Relaxed surfaces of LiAlSe2O8 (C2/m)

Miller indices refer to the conventional cell with roughly a = 7.9 Å, b = 5.3 Å, c = 6.8 Å, beta = 88.0°. A slab's termination, or an adsorbate's site, needn't be the most stable one. Unless it was free, the lattice is the bulk crystal's, which may come from another functional.

A (001) slab (4 Al, 4 Li, 32 O and 8 Se atoms), relaxed in r2SCAN with the first 18 atoms held:
48
Lattice="5.3154 0 0 0 8.0102 0 0 0 27.0978" pbc="T T F"
O 1.324 0.028 11.685
O 3.992 0.028 11.685
O 1.334 4.033 11.685
O 3.982 4.033 11.685
Se 2.658 1.02 11.811
Se 0 5.026 11.811
O 2.658 1.761 13.229
O 0 5.766 13.229
Li 2.658 3.718 13.549
Li 0 7.723 13.549
O 0 1.67 13.869
O 2.658 5.675 13.869
Se 0 2.411 15.287
Se 2.658 6.416 15.287
O 1.334 3.403 15.413
O 3.982 3.403 15.413
O 1.324 7.408 15.413
O 3.992 7.408 15.413
O 2.658 6.141 7.197
Li 0 0.058 7.431
O 0 1.938 7.358
Se 2.658 6.706 8.689
Se 0 2.711 8.778
O 1.32 3.685 8.914
O 3.995 3.685 8.914
O 1.31 7.689 8.888
O 4.006 7.689 8.888
O 2.658 5.695 9.982
O 0 1.676 10.063
Al 2.658 3.853 10.249
Al 0 7.869 10.325
O 2.658 2.01 10.5
O 0 6.032 10.508
O 0 1.421 16.598
O 2.658 5.409 16.59
Al 2.658 3.573 16.773
Al 0 7.589 16.848
O 2.658 1.755 17.034
O 0 5.746 17.116
O 1.348 3.752 18.21
O 3.967 3.752 18.21
O 1.337 7.756 18.184
O 3.978 7.756 18.184
Se 2.658 0.72 18.32
Se 0 4.735 18.409
O 2.658 1.493 19.74
Li 2.658 3.373 19.667
O 0 5.3 19.901

A (001) slab (2 Al, 2 Li, 16 O and 4 Se atoms), relaxed in r2SCAN with the first 9 atoms held:
24
Lattice="4.8067 0 0 1.8677 4.429 0 0 0 26.7775" pbc="T T F"
O 4.051 1.087 11.685
O 2.576 3.31 11.685
Se 2.487 1.65 11.811
O 1.87 1.241 13.229
Li 0.239 0.159 13.549
O 5.283 3.506 13.869
Se 4.666 3.096 15.287
O 4.576 1.436 15.413
O 3.101 3.659 15.413
O 5.033 3.34 7.26
Li 6.607 4.385 7.474
Se 4.423 2.935 8.739
O 4.372 1.245 8.845
O 2.846 3.545 8.845
O 5.275 3.501 10.021
Al 0.135 0.09 10.386
O 1.67 1.108 10.465
O 5.513 3.659 16.559
Al 0.363 0.241 16.918
O 1.879 1.247 17.069
O 4.279 1.272 18.172
O 2.835 3.448 18.172
Se 2.724 1.808 18.393
O 2.149 1.426 19.827
